Relaxed point defects in Cu6Zn3Sn3Se4S8 (Cm)

Each is one defect in a periodic cell, named by the atoms that it adds and removes. Nearby atoms may have rearranged, and its site needn't be the most stable one. Unless it was free, the lattice is the bulk crystal's, which may come from another functional.

Pt in place of one Cu atom (Cu23PtS32Se16Sn12Zn12, charge +2, atomic moments summing to 0.8 μB), loosely relaxed in r2SCAN:
96
Lattice="7.7995 -7.7428 -0.0052 7.7995 7.7428 -0.0052 3.8983 0 16.5707" pbc="T T T"
Se 7.877 -3.881 1.281
Se 4.003 -0.012 1.279
Se 11.755 -0.012 1.262
S 15.549 -0.007 1.342
Se 7.88 3.864 1.294
S 11.623 3.872 1.349
S 11.665 -3.877 1.352
S 7.747 -0.004 1.372
Sn 5.82 -3.869 2.763
Zn 9.808 -3.833 2.783
Zn 13.688 -0.067 2.759
Sn 1.946 -0.017 2.763
Zn 5.903 -0.023 2.83
Sn 9.731 -0.004 2.798
Sn 5.838 3.859 2.8
Zn 9.795 3.888 2.827
S 9.812 -5.742 4.183
S 9.748 -1.99 4.249
S 13.643 -1.895 4.241
S 13.565 1.833 4.152
S 9.744 5.77 4.25
S 5.849 -1.907 4.252
S 5.849 1.868 4.258
S 9.748 1.996 4.25
Pt 7.779 -5.778 5.37
Cu 7.798 -1.96 5.442
Cu 3.899 -1.943 5.428
Cu 11.7 -1.94 5.431
Cu 3.904 1.933 5.433
Cu 7.803 1.935 5.433
Cu 11.697 1.931 5.427
Cu 7.793 5.826 5.444
Se 11.77 -3.868 6.893
Se 3.807 -0.004 6.871
Se 7.88 -0.014 6.888
Se 11.61 -0.005 6.878
Se 15.677 0.007 6.912
Se 7.704 3.89 6.872
Se 11.788 3.872 6.886
Se 7.712 -3.85 6.952
Sn 5.828 0 8.414
Sn 9.744 3.879 8.409
Zn 9.785 -7.726 8.5
Sn 9.773 -3.851 8.477
Zn 13.647 -3.869 8.481
Zn 9.754 0.007 8.486
Sn 13.601 -0.003 8.457
Zn 13.624 3.871 8.528
S 9.758 -5.85 9.903
S 5.848 -1.964 9.895
S 13.641 -1.992 9.898
S 9.768 -1.859 9.914
S 9.743 1.903 9.872
S 5.861 1.978 9.873
S 13.646 1.978 9.904
S 9.749 5.856 9.876
Cu 11.718 -5.711 11.087
Cu 11.702 -2.04 11.129
Cu 7.798 -1.823 11.091
Cu 15.597 -1.844 11.083
Cu 7.796 1.83 11.094
Cu 15.596 1.828 11.094
Cu 11.68 2.04 11.09
Cu 11.688 5.708 11.092
Se 7.876 -3.866 12.412
Se 3.98 0.001 12.418
Se 11.779 0.012 12.419
Se 7.88 3.869 12.415
S 11.645 -3.884 12.464
S 7.74 0.005 12.465
S 15.542 -0.007 12.456
S 11.637 3.876 12.452
Zn 9.806 -3.881 13.937
Sn 13.623 -3.879 13.904
Zn 5.909 -0.006 13.942
Sn 9.717 -0.002 13.908
Zn 13.712 -0.007 13.938
Sn 17.518 -0.005 13.899
Zn 9.81 3.863 13.937
Sn 13.615 3.867 13.894
S 9.758 -1.992 15.346
S 13.651 -1.893 15.349
S 13.65 1.884 15.343
S 9.757 5.75 15.347
S 9.751 -5.762 15.352
S 5.855 -1.893 15.35
S 5.859 1.878 15.355
S 9.76 1.983 15.353
Cu 11.702 -5.931 16.536
Cu 7.801 -2.059 16.534
Cu 15.604 -2.067 16.53
Cu 11.703 1.811 16.549
Cu 15.592 2.051 16.541
Cu 11.703 5.907 16.543
Cu 11.699 -1.825 16.553
Cu 7.808 2.042 16.55

Pt in place of one Cu atom (Cu23PtS32Se16Sn12Zn12, charge +3), loosely relaxed in r2SCAN:
96
Lattice="7.7995 -7.7428 -0.0052 7.7995 7.7428 -0.0052 3.8983 0 16.5707" pbc="T T T"
Cu 7.808 -1.83 -0.007
Cu 11.705 2.04 -0.007
Cu 7.809 5.91 0.012
Se 7.882 -3.878 1.283
Se 3.989 0 1.299
Se 11.783 -0.01 1.289
Se 7.888 3.86 1.288
S 11.641 -3.878 1.367
S 7.747 0.004 1.361
S 15.542 0.007 1.363
S 11.644 3.872 1.363
Sn 5.833 -3.868 2.795
Zn 9.795 -3.87 2.828
Sn 1.937 0.006 2.799
Zn 5.908 0.005 2.833
Sn 9.735 0.004 2.791
Zn 13.695 0.009 2.827
Sn 5.836 3.871 2.793
Zn 9.806 3.884 2.829
S 9.74 -1.985 4.245
S 13.651 -1.885 4.242
S 13.644 1.891 4.248
S 9.744 1.995 4.244
S 9.747 -5.753 4.252
S 5.849 -1.881 4.254
S 5.85 1.887 4.252
S 9.743 5.762 4.252
Cu 7.799 -5.812 5.424
Cu 3.9 -1.935 5.424
Cu 7.797 -1.944 5.435
Cu 11.701 -1.939 5.406
Cu 3.906 1.932 5.432
Cu 7.803 1.93 5.426
Cu 11.69 1.929 5.426
Cu 7.797 5.802 5.431
Se 7.705 -3.877 6.873
Se 11.791 -3.862 6.865
Se 3.796 0.002 6.871
Se 7.871 0.003 6.883
Se 11.587 -0.008 6.853
Se 15.68 0.006 6.879
Se 7.703 3.869 6.871
Se 11.774 3.875 6.869
Sn 9.752 -3.846 8.39
Sn 5.827 0.011 8.4
Sn 13.614 -0.01 8.378
Sn 9.733 3.878 8.395
Zn 13.652 -3.855 8.473
Zn 5.848 -3.811 8.458
Zn 9.747 0.004 8.473
Zn 17.542 -0.016 8.473
S 13.583 2.01 9.825
S 9.78 -5.851 9.867
S 5.853 -1.956 9.887
S 13.652 -1.968 9.879
S 9.758 -1.883 9.879
S 9.748 1.899 9.877
S 5.844 1.992 9.88
S 9.755 5.845 9.881
Pt 15.556 1.799 11.045
Cu 11.694 -5.715 11.076
Cu 11.699 -2.048 11.082
Cu 15.603 -1.863 11.085
Cu 7.805 -1.804 11.078
Cu 7.788 1.837 11.073
Cu 11.685 2.029 11.082
Cu 11.696 5.701 11.082
Se 7.899 -3.804 12.437
Se 3.973 -0.003 12.416
Se 11.777 -0.004 12.405
Se 7.89 3.867 12.418
S 11.65 -3.872 12.451
S 15.546 -0.061 12.468
S 7.736 0.02 12.464
S 11.653 3.877 12.454
Sn 13.623 -3.871 13.908
Zn 5.904 0.005 13.948
Sn 9.718 0.004 13.908
Zn 13.691 0 13.948
Sn 17.535 -0.013 13.931
Zn 9.826 3.872 13.944
Sn 13.611 3.89 13.923
Zn 9.845 -3.86 13.955
S 13.668 1.887 15.348
S 9.747 -5.749 15.355
S 9.758 -1.976 15.366
S 5.853 -1.87 15.377
S 13.658 -1.885 15.361
S 5.859 1.889 15.36
S 9.755 1.988 15.356
S 9.768 5.74 15.38
Cu 11.698 -5.927 16.543
Cu 11.705 1.816 16.541
Cu 15.605 -2.07 16.55
Cu 7.802 -2.046 16.563
Cu 7.803 2.038 16.565

Ru in place of one Cu atom (Cu23RuS32Se16Sn12Zn12, charge +1, atomic moments summing to 1.6 μB), loosely relaxed in r2SCAN:
96
Lattice="7.7995 -7.7428 -0.0052 7.7995 7.7428 -0.0052 3.8983 0 16.5707" pbc="T T T"
Cu 11.703 2.057 -0.005
Cu 7.805 5.926 0.007
Se 7.877 -3.867 1.294
Se 3.986 0.009 1.296
Se 11.785 -0.004 1.286
Se 7.881 3.87 1.295
S 11.639 -3.877 1.371
S 7.744 0.004 1.368
S 15.551 0.007 1.371
S 11.641 3.881 1.369
Sn 5.83 -3.868 2.802
Zn 9.792 -3.877 2.828
Sn 1.941 -0.004 2.808
Zn 5.902 -0.003 2.831
Sn 9.735 0.002 2.791
Zn 13.701 0.006 2.825
Sn 5.831 3.866 2.796
Zn 9.799 3.874 2.83
S 9.748 -5.756 4.249
S 9.738 -1.987 4.237
S 13.653 -1.884 4.234
S 5.854 1.881 4.246
S 13.641 1.888 4.243
S 9.742 1.99 4.24
S 5.844 -1.881 4.251
S 9.751 5.75 4.252
Cu 7.796 -5.802 5.417
Cu 3.901 -1.936 5.437
Cu 7.795 -1.92 5.424
Cu 11.698 -1.932 5.392
Cu 3.906 1.937 5.418
Cu 7.801 1.937 5.423
Cu 11.69 1.944 5.415
Cu 7.799 5.794 5.422
Se 11.573 -0.001 6.842
Se 7.71 -3.863 6.854
Se 11.81 -3.865 6.852
Se 3.8 0.009 6.877
Se 7.863 0.01 6.894
Se 15.665 -0.005 6.856
Se 7.72 3.864 6.882
Se 11.796 3.866 6.892
Sn 9.761 -3.81 8.344
Sn 13.611 -0.057 8.346
Sn 5.825 -0.006 8.41
Zn 17.528 -0.04 8.439
Sn 9.746 3.875 8.411
Zn 13.661 -3.883 8.474
Zn 5.879 -3.832 8.47
Zn 9.742 0.014 8.477
S 9.735 -5.834 9.821
S 13.682 1.95 9.832
S 5.848 -1.972 9.893
S 13.645 -1.993 9.866
S 9.761 -1.879 9.866
S 9.782 1.899 9.893
S 5.823 1.972 9.89
S 9.751 5.85 9.883
Cu 11.648 -5.718 11.063
Cu 11.698 -2.05 11.076
Cu 7.812 -1.784 11.055
Cu 15.584 -1.839 11.073
Cu 7.794 1.84 11.063
Ru 15.614 1.851 11.113
Cu 11.756 2.033 11.068
Cu 11.692 5.701 11.097
Se 3.956 -0.002 12.425
Se 11.774 -0.01 12.409
Se 7.886 3.874 12.41
S 11.647 -3.875 12.452
Se 7.915 -3.779 12.463
S 15.505 -0.061 12.493
S 7.729 0.014 12.458
S 11.657 3.867 12.46
Sn 13.623 -3.876 13.893
Zn 5.899 0.013 13.943
Sn 9.706 0.003 13.901
Zn 9.817 3.865 13.936
Sn 13.611 3.887 13.938
Zn 9.874 -3.862 13.988
Zn 13.649 -0.012 13.992
Sn 17.525 -0.014 13.951
S 9.752 1.984 15.345
S 9.756 -5.752 15.37
S 9.752 -1.967 15.359
S 5.85 -1.864 15.366
S 13.652 -1.908 15.362
S 5.853 1.893 15.351
S 13.655 1.887 15.366
S 9.764 5.735 15.37
Cu 11.707 -5.919 16.563
Cu 15.605 -2.064 16.555
Cu 7.795 -2.04 16.563
Cu 11.697 -1.818 16.563
Cu 11.689 1.823 16.558
Cu 7.799 2.056 16.552

Ru in place of one Cu atom (Cu23RuS32Se16Sn12Zn12, charge +3), loosely relaxed in r2SCAN:
96
Lattice="7.7995 -7.7428 -0.0052 7.7995 7.7428 -0.0052 3.8983 0 16.5707" pbc="T T T"
Cu 7.815 -5.917 0.005
Cu 11.706 -2.068 0.003
Cu 3.902 -2.039 0.004
Cu 7.786 1.82 -0.007
Cu 11.708 2.048 0.008
Cu 7.818 5.91 0.011
Se 7.877 -3.862 1.292
Se 3.984 0.005 1.297
Se 11.779 -0.006 1.297
Se 7.879 3.865 1.298
S 11.639 -3.88 1.376
S 7.741 -0.006 1.362
S 15.553 -0.001 1.366
S 11.643 3.88 1.373
Sn 5.83 -3.865 2.804
Zn 9.792 -3.869 2.833
Sn 1.942 0.003 2.81
Zn 5.902 -0.001 2.834
Sn 9.727 -0.001 2.797
Zn 13.699 0.003 2.829
Sn 5.829 3.87 2.807
Zn 9.804 3.879 2.834
S 13.639 1.89 4.243
S 9.733 1.992 4.243
S 9.744 -5.751 4.25
S 9.735 -1.986 4.255
S 5.84 -1.879 4.264
S 13.648 -1.882 4.251
S 5.846 1.882 4.254
S 9.742 5.759 4.258
Cu 7.792 -5.804 5.411
Cu 3.891 -1.924 5.434
Cu 7.788 -1.935 5.434
Cu 11.696 -1.929 5.409
Cu 3.903 1.939 5.426
Cu 7.796 1.937 5.425
Cu 11.683 1.942 5.412
Cu 7.797 5.807 5.429
Se 7.703 -3.879 6.867
Se 11.787 -3.865 6.867
Se 3.785 0.018 6.888
Se 7.865 0.008 6.886
Se 11.575 0.011 6.852
Se 15.674 0.015 6.878
Se 7.699 3.872 6.874
Se 11.766 3.873 6.878
Zn 5.843 -3.771 8.434
Sn 9.745 -3.81 8.365
Sn 5.825 0.015 8.404
Sn 13.613 -0.047 8.353
Sn 9.719 3.874 8.404
Zn 13.653 -3.86 8.473
Zn 9.734 0.012 8.475
Zn 9.734 7.683 8.471
S 9.749 -5.861 9.93
S 5.834 -1.957 9.892
S 13.646 -1.966 9.882
S 9.753 -1.879 9.883
S 9.746 1.894 9.889
S 5.833 1.994 9.889
S 13.603 2.023 9.875
S 9.74 5.841 9.897
Ru 15.561 1.812 11.047
Cu 11.694 -5.719 11.094
Cu 11.693 -2.043 11.076
Cu 7.798 -1.841 11.069
Cu 15.58 -1.769 11.124
Cu 7.784 1.84 11.079
Cu 11.679 2.034 11.093
Cu 11.683 5.708 11.089
Se 7.88 -3.928 12.346
S 11.656 -3.865 12.443
Se 3.979 -0.004 12.422
Se 11.777 -0.006 12.406
Se 7.878 3.916 12.402
S 7.736 -0.021 12.451
S 15.536 0.048 12.468
S 11.626 3.88 12.451
Zn 9.883 -3.894 13.949
Sn 13.626 -3.87 13.908
Zn 5.917 0.008 13.945
Sn 9.711 0.001 13.903
Zn 9.798 3.872 13.946
Sn 13.568 3.864 13.931
Zn 13.632 0.017 13.995
Sn 17.587 -0.006 13.975
S 9.735 -2.004 15.329
S 9.746 1.985 15.347
S 9.756 -5.74 15.378
S 5.867 -1.882 15.355
S 13.665 -1.879 15.356
S 5.857 1.888 15.354
S 13.658 1.893 15.381
S 9.759 5.74 15.386
Cu 11.693 -1.829 16.546
Cu 7.799 2.05 16.565

Ru in place of one Cu atom (Cu23RuS32Se16Sn12Zn12, charge -1), loosely relaxed in r2SCAN:
96
Lattice="7.7995 -7.7428 -0.0052 7.7995 7.7428 -0.0052 3.8983 0 16.5707" pbc="T T T"
Cu 3.828 -1.938 0.115
Cu 3.846 1.963 0.088
Se 7.887 -3.877 1.284
S 11.701 -3.821 1.275
S 15.443 -0.069 1.28
Se 11.697 0.028 1.275
Se 7.888 3.837 1.276
S 11.666 3.88 1.35
S 7.646 0.001 1.384
Se 3.669 0.029 1.524
Zn 9.855 -3.602 2.69
Zn 13.651 -0.083 2.746
Sn 5.843 -3.957 2.839
Zn 5.716 -0.04 2.808
Sn 9.649 0.079 2.794
Sn 5.836 3.825 2.784
Zn 9.822 3.899 2.794
Sn 1.492 0.158 3.198
S 10.205 -5.286 4.195
S 5.857 -1.921 4.239
S 9.733 -1.869 4.244
S 13.635 -1.941 4.229
S 13.829 1.7 4.31
S 5.942 1.846 4.251
S 9.84 2.025 4.256
S 9.751 5.648 4.268
Ru 8.212 -6.088 5.101
Cu 7.789 -2.058 5.449
Cu 3.91 -1.938 5.399
Cu 11.694 -1.882 5.419
Cu 7.887 1.868 5.426
Cu 11.831 1.936 5.399
Cu 7.785 5.636 5.419
Cu 4.118 2.017 5.577
Se 15.685 -0.08 6.737
Se 7.765 -4.082 6.764
Se 7.897 -0.084 6.888
Se 3.844 0.007 6.85
Se 11.624 0.026 6.894
Se 7.712 3.779 6.927
Se 11.811 3.878 6.867
Se 11.855 -3.77 6.967
Zn 9.756 -7.708 8.409
Sn 9.743 -3.856 8.381
Sn 5.858 -0.026 8.407
Sn 13.683 -0.046 8.411
Zn 13.707 3.799 8.416
Sn 9.777 3.861 8.392
Zn 9.771 -0.007 8.483
Zn 13.693 -3.871 8.567
S 9.745 -5.854 9.85
S 5.863 -2.033 9.835
S 9.742 5.875 9.825
S 9.732 -1.893 9.886
S 5.845 1.938 9.899
S 9.746 1.892 9.876
S 13.642 1.966 9.878
S 13.651 -2 9.951
Cu 11.693 5.685 11.041
Cu 11.678 -5.703 11.085
Cu 11.672 -2.047 11.094
Cu 7.777 -1.834 11.085
Cu 15.628 -1.833 11.095
Cu 7.799 1.814 11.088
Cu 15.593 1.823 11.063
Cu 11.696 2.04 11.079
Se 7.86 -3.876 12.409
Se 3.979 -0.016 12.394
Se 11.751 0 12.415
Se 7.854 3.858 12.408
S 11.608 3.871 12.448
S 11.598 -3.877 12.475
S 7.731 -0.01 12.464
S 15.539 0.002 12.452
Sn 13.589 -3.893 13.907
Zn 5.897 -0.002 13.947
Sn 9.698 -0.005 13.927
Zn 13.697 -0.008 13.924
Sn 17.52 0.01 13.888
Zn 9.776 3.843 13.939
Sn 13.592 3.876 13.89
Zn 9.763 -3.846 13.969
S 9.723 -5.75 15.347
S 13.608 -1.889 15.34
S 13.609 1.88 15.33
S 9.733 5.751 15.309
S 9.677 -1.964 15.401
S 5.849 -1.892 15.351
S 5.831 1.873 15.365
S 9.681 1.971 15.378
Cu 15.583 -2 16.491
Cu 11.651 1.791 16.536
Cu 15.555 2.082 16.526
Cu 11.686 5.865 16.503
Cu 11.672 -5.948 16.557
Cu 11.655 -1.815 16.562

Ru in place of one Cu atom (Cu23RuS32Se16Sn12Zn12, charge -3), loosely relaxed in r2SCAN:
96
Lattice="7.7995 -7.7428 -0.0052 7.7995 7.7428 -0.0052 3.8983 0 16.5707" pbc="T T T"
Cu 7.808 -1.962 0.032
Cu 11.817 -1.852 -0.006
Cu 7.605 1.713 -0.005
Se 12.656 0.365 0.807
Se 7.76 -4.129 1.219
S 11.578 -3.769 1.329
Se 4.034 0.07 1.312
S 7.674 -0.101 1.369
Se 7.865 3.732 1.362
S 11.559 4.001 1.443
S 7.883 7.485 1.396
Sn 10.016 -0.093 2.444
Sn 5.796 -3.873 2.797
Zn 9.699 -3.873 2.793
Sn 2.019 -0.052 2.832
Zn 5.951 -0.006 2.848
Sn 5.763 3.86 2.771
Zn 13.833 -0.013 2.867
Zn 9.76 3.791 2.954
S 9.755 -5.76 4.238
S 9.679 -2.032 4.192
S 13.607 -1.906 4.25
S 9.739 1.872 4.206
S 5.812 -1.887 4.279
S 5.815 1.895 4.263
S 13.654 1.885 4.273
S 9.737 5.719 4.316
Cu 7.816 -5.796 5.436
Cu 11.613 -1.967 5.363
Cu 7.784 -1.928 5.398
Cu 7.804 1.905 5.362
Cu 11.664 1.898 5.384
Cu 7.757 5.785 5.447
Cu 3.891 -1.976 5.49
Cu 3.88 1.96 5.458
Se 7.728 -3.86 6.891
Se 11.787 -3.849 6.919
Se 3.793 -0.001 6.878
Se 7.875 0 6.868
Se 11.611 -0.032 6.856
Se 15.683 -0.003 6.878
Se 7.718 3.833 6.876
Se 11.792 3.814 6.916
Sn 9.745 -3.879 8.444
Sn 5.84 0.012 8.397
Sn 13.638 -0.003 8.404
Sn 9.743 3.877 8.424
Zn 13.678 -3.848 8.496
Zn 9.756 0.002 8.453
Zn 17.55 0.002 8.493
Zn 13.68 3.844 8.496
S 5.845 -1.969 9.85
S 9.771 -5.859 9.911
S 9.775 -1.867 9.885
S 13.732 -1.948 9.901
S 9.775 1.878 9.874
S 13.731 1.946 9.902
S 5.861 1.983 9.871
S 9.741 5.853 9.895
Cu 7.792 -1.757 11.049
Cu 11.719 -5.685 11.125
Cu 11.753 -1.976 11.055
Cu 7.81 1.837 11.069
Cu 11.745 2.003 11.052
Cu 11.693 5.682 11.073
Cu 15.654 -1.732 11.235
Cu 15.665 1.722 11.213
Se 7.813 -3.821 12.292
S 11.735 -3.8 12.41
Se 3.996 -0.025 12.366
S 11.661 3.834 12.411
Se 7.838 3.864 12.38
S 7.748 0.033 12.481
Se 11.841 0.021 12.459
S 15.77 0.001 12.698
Zn 9.847 -3.573 13.696
Zn 9.788 3.777 13.827
Zn 5.865 -0.01 13.909
Sn 9.743 0.065 13.91
Sn 13.63 3.841 13.888
Sn 13.636 -3.942 14.048
Zn 13.856 -0.011 13.99
Sn 17.89 0.048 14.343
S 9.414 -5.264 15.077
S 5.889 -1.917 15.325
S 9.766 -1.892 15.312
S 9.811 5.476 15.312
S 13.695 -1.854 15.438
S 13.486 1.887 15.379
S 9.554 1.992 15.357
S 5.421 1.717 15.489
Ru 11.027 -6.396 16.407
Cu 15.404 2.334 16.476
Cu 11.756 5.687 16.523
Cu 7.824 -1.973 16.55
Cu 7.471 2.099 16.551

Ru in place of one Cu atom (Cu23RuS32Se16Sn12Zn12, charge -2, atomic moments summing to 0.9 μB), loosely relaxed in r2SCAN:
96
Lattice="7.7995 -7.7428 -0.0052 7.7995 7.7428 -0.0052 3.8983 0 16.5707" pbc="T T T"
Cu 7.641 1.769 0.021
Cu 7.807 -1.93 0.05
Se 12.675 0.283 0.785
Se 7.796 -4.09 1.238
S 11.574 -3.781 1.344
Se 4.058 0.058 1.289
Se 7.856 3.848 1.303
S 7.711 -0.06 1.371
S 11.57 3.98 1.426
S 15.678 -0.201 1.544
Sn 10.032 -0.06 2.479
Sn 5.805 -3.889 2.788
Zn 9.705 -3.844 2.826
Zn 5.98 -0.009 2.841
Sn 5.77 3.873 2.774
Sn 2.101 -0.024 2.885
Zn 13.724 -0.01 2.928
Zn 9.743 3.811 2.909
S 9.675 -2 4.207
S 5.817 1.895 4.249
S 9.714 1.911 4.199
S 9.76 -5.745 4.261
S 5.816 -1.903 4.26
S 13.59 -1.915 4.28
S 13.634 1.898 4.295
S 9.745 5.727 4.31
Cu 7.81 -5.799 5.444
Cu 11.593 -1.96 5.398
Cu 7.777 -1.927 5.404
Cu 7.791 1.924 5.374
Cu 11.631 1.912 5.393
Cu 7.762 5.791 5.445
Cu 3.902 -1.979 5.487
Cu 3.897 1.957 5.47
Se 7.723 -3.861 6.89
Se 11.789 -3.854 6.927
Se 3.797 -0.006 6.882
Se 7.879 0.004 6.862
Se 11.603 -0.019 6.861
Se 15.681 -0.004 6.88
Se 7.712 3.845 6.88
Se 11.796 3.82 6.921
Sn 9.744 -3.886 8.441
Sn 5.839 0.005 8.395
Sn 13.634 -0.005 8.404
Sn 9.74 3.871 8.426
Zn 13.677 -3.848 8.498
Zn 9.75 -0.002 8.46
Zn 17.549 -0.009 8.489
Zn 13.682 3.839 8.494
S 5.854 -1.974 9.848
S 9.758 -5.866 9.905
S 9.776 -1.879 9.882
S 13.726 -1.948 9.901
S 9.769 1.877 9.879
S 13.725 1.94 9.9
S 5.863 1.977 9.864
S 9.741 5.842 9.902
Cu 7.8 -1.78 11.047
Cu 11.74 1.995 11.048
Cu 11.713 -5.694 11.092
Cu 11.746 -1.98 11.055
Cu 7.807 1.827 11.068
Cu 11.704 5.68 11.064
Cu 15.647 -1.767 11.227
Cu 15.649 1.743 11.206
Se 7.827 -3.828 12.326
S 11.719 -3.82 12.393
Se 3.992 -0.023 12.354
Se 7.81 3.84 12.409
S 11.668 3.83 12.4
S 7.76 0.016 12.465
Se 11.844 0.012 12.454
S 15.736 -0.002 12.669
Zn 9.855 -3.622 13.727
Zn 9.808 3.753 13.812
Zn 5.885 -0.014 13.884
Sn 9.741 0.046 13.911
Sn 13.619 3.846 13.9
Sn 13.587 -3.922 14.021
Zn 13.828 -0.015 14.001
Sn 17.811 0.019 14.209
S 9.47 -5.337 15.116
S 9.794 5.508 15.25
S 5.869 -1.899 15.324
S 9.767 -1.919 15.32
S 13.684 -1.88 15.439
S 5.517 1.755 15.429
S 13.516 1.886 15.388
S 9.595 1.99 15.353
Ru 11.024 -6.614 16.355
Cu 7.812 -1.993 16.539
Cu 7.536 2.102 16.544
Cu 15.435 2.28 16.506
Cu 11.669 5.942 16.517
Cu 15.708 -1.895 16.551

Ru in place of one Cu atom (Cu23RuS32Se16Sn12Zn12, atomic moments summing to 2.5 μB), loosely relaxed in r2SCAN:
96
Lattice="7.7995 -7.7428 -0.0052 7.7995 7.7428 -0.0052 3.8983 0 16.5707" pbc="T T T"
Cu 7.806 5.92 0.018
Se 7.883 -3.876 1.286
Se 3.987 0 1.295
Se 11.786 -0.004 1.282
Se 7.887 3.856 1.296
S 11.641 -3.884 1.372
S 7.745 -0.005 1.367
S 15.545 0.007 1.372
S 11.644 3.868 1.366
Sn 5.834 -3.88 2.798
Zn 9.794 -3.886 2.827
Sn 1.936 -0.007 2.805
Zn 5.905 -0.011 2.83
Sn 9.735 -0.008 2.79
Zn 13.697 0 2.825
Sn 5.835 3.861 2.799
Zn 9.804 3.862 2.83
S 9.746 -5.763 4.249
S 9.737 -1.998 4.234
S 5.849 -1.893 4.245
S 13.655 -1.889 4.231
S 5.85 1.873 4.245
S 13.645 1.88 4.245
S 9.745 1.979 4.241
S 9.746 5.747 4.244
Cu 7.798 -5.808 5.426
Cu 3.9 -1.938 5.42
Cu 7.798 -1.94 5.428
Cu 11.698 -1.938 5.386
Cu 3.903 1.934 5.424
Cu 7.801 1.935 5.424
Cu 11.694 1.935 5.419
Cu 7.799 5.807 5.427
Se 11.811 -3.862 6.847
Se 11.565 -0.016 6.835
Se 7.71 -3.876 6.874
Se 3.798 -0.007 6.862
Se 7.872 -0.003 6.879
Se 15.672 -0.002 6.877
Se 7.712 3.868 6.869
Se 11.783 3.871 6.871
Sn 9.771 -3.878 8.381
Sn 5.824 -0.006 8.406
Sn 13.6 -0.011 8.378
Sn 9.742 3.858 8.403
Zn 13.659 -3.877 8.471
Zn 9.74 -0.013 8.477
Zn 17.547 -0.033 8.462
Zn 13.656 3.891 8.466
S 9.813 -5.872 9.844
S 13.583 1.983 9.844
S 5.845 -1.977 9.882
S 13.645 -1.986 9.862
S 9.754 -1.903 9.867
S 9.74 1.88 9.873
S 5.855 1.974 9.873
S 9.751 5.833 9.876
Cu 11.716 -5.708 11.084
Cu 11.695 -2.048 11.073
Cu 7.802 -1.794 11.061
Cu 15.587 -1.845 11.067
Cu 7.79 1.828 11.079
Ru 15.594 1.839 11.072
Cu 11.67 2.039 11.086
Cu 11.69 5.698 11.092
Se 7.899 -3.81 12.419
Se 3.974 -0.004 12.418
Se 11.779 -0.009 12.403
Se 7.886 3.865 12.406
S 11.642 -3.875 12.451
S 15.527 -0.058 12.474
S 7.732 0.007 12.464
S 11.639 3.866 12.462
Zn 9.833 -3.885 13.947
Sn 13.619 -3.877 13.9
Zn 5.899 -0.006 13.947
Sn 9.714 -0.013 13.902
Zn 13.691 -0.012 13.949
Sn 17.51 -0.04 13.929
Zn 9.812 3.855 13.943
Sn 13.612 3.885 13.926
S 9.755 -5.767 15.348
S 13.656 1.876 15.347
S 9.756 -1.992 15.354
S 5.846 -1.869 15.382
S 13.656 -1.899 15.356
S 5.854 1.884 15.353
S 9.754 1.969 15.35
S 9.768 5.717 15.383
Cu 11.7 -5.928 16.549
Cu 11.701 1.81 16.547
Cu 15.603 2.054 16.544
Cu 7.803 -2.052 16.561
Cu 15.603 -2.068 16.558
Cu 11.701 -1.822 16.552
Cu 7.801 2.05 16.551

Ru in place of one Cu atom (Cu23RuS32Se16Sn12Zn12, charge +2, atomic moments summing to 0.8 μB), loosely relaxed in r2SCAN:
96
Lattice="7.7995 -7.7428 -0.0052 7.7995 7.7428 -0.0052 3.8983 0 16.5707" pbc="T T T"
Cu 7.816 -5.916 0.007
Cu 11.701 -2.064 0.009
Cu 3.91 -2.043 0.007
Cu 7.785 1.817 -0.006
Cu 11.706 2.051 0.008
Cu 7.833 5.914 0.015
Se 7.88 -3.862 1.297
Se 3.986 0.004 1.293
Se 11.781 -0.004 1.296
Se 7.885 3.86 1.304
S 11.642 -3.883 1.378
S 7.734 -0.01 1.362
S 15.549 0.001 1.368
S 11.647 3.878 1.378
Sn 5.832 -3.864 2.811
Zn 9.794 -3.869 2.833
Sn 1.939 0.003 2.804
Zn 5.898 -0.001 2.834
Sn 9.724 0 2.792
Zn 13.698 -0.002 2.83
Sn 5.832 3.868 2.806
Zn 9.805 3.873 2.836
S 9.745 -5.753 4.245
S 9.737 -1.982 4.246
S 13.646 -1.888 4.247
S 13.642 1.885 4.243
S 9.737 1.986 4.242
S 9.737 5.762 4.247
S 5.835 -1.876 4.261
S 5.845 1.882 4.252
Cu 7.797 -5.799 5.412
Cu 3.883 -1.905 5.426
Cu 7.791 -1.923 5.423
Cu 11.695 -1.936 5.409
Cu 3.902 1.947 5.422
Cu 7.797 1.941 5.423
Cu 11.689 1.943 5.409
Cu 7.798 5.806 5.427
Se 11.565 0.007 6.847
Se 7.696 -3.866 6.857
Se 11.785 -3.866 6.878
Se 3.779 0.027 6.89
Se 7.867 0.012 6.889
Se 15.679 0.013 6.87
Se 7.691 3.873 6.878
Se 11.747 3.888 6.858
Zn 5.825 -3.751 8.41
Sn 9.725 -3.835 8.387
Sn 5.821 0.03 8.41
Sn 13.614 -0.022 8.352
Sn 9.722 3.874 8.409
Zn 13.649 -3.85 8.485
Zn 9.734 0.003 8.483
Zn 17.529 -0.046 8.472
S 13.621 2.054 9.806
S 9.705 -5.86 9.925
S 5.833 -1.948 9.882
S 9.75 -1.887 9.885
S 13.651 -1.946 9.882
S 9.763 1.894 9.893
S 5.824 2.001 9.901
S 9.743 5.844 9.893
Cu 11.666 -5.713 11.078
Cu 11.694 -2.035 11.078
Cu 7.791 -1.843 11.074
Cu 15.586 -1.752 11.121
Cu 7.788 1.842 11.075
Ru 15.526 1.773 11.086
Cu 11.722 2.049 11.074
Cu 11.686 5.711 11.089
Se 7.865 -3.928 12.348
S 11.645 -3.864 12.443
Se 3.988 0 12.423
S 7.745 -0.019 12.447
Se 11.795 0.004 12.406
Se 7.874 3.912 12.399
S 11.629 3.879 12.452
S 15.58 0.002 12.551
Zn 9.855 -3.905 13.939
Sn 13.619 -3.872 13.903
Zn 5.93 0.006 13.942
Sn 9.724 -0.003 13.896
Zn 9.796 3.862 13.94
Sn 13.573 3.859 13.93
Zn 13.652 0 14.006
Sn 17.606 -0.026 14.007
S 9.736 -2.008 15.319
S 9.748 1.977 15.343
S 9.758 -5.745 15.38
S 5.876 -1.888 15.353
S 13.659 -1.897 15.364
S 5.858 1.888 15.351
S 13.656 1.888 15.381
S 9.769 5.714 15.402
Cu 11.684 -1.829 16.544
Cu 7.801 2.053 16.56
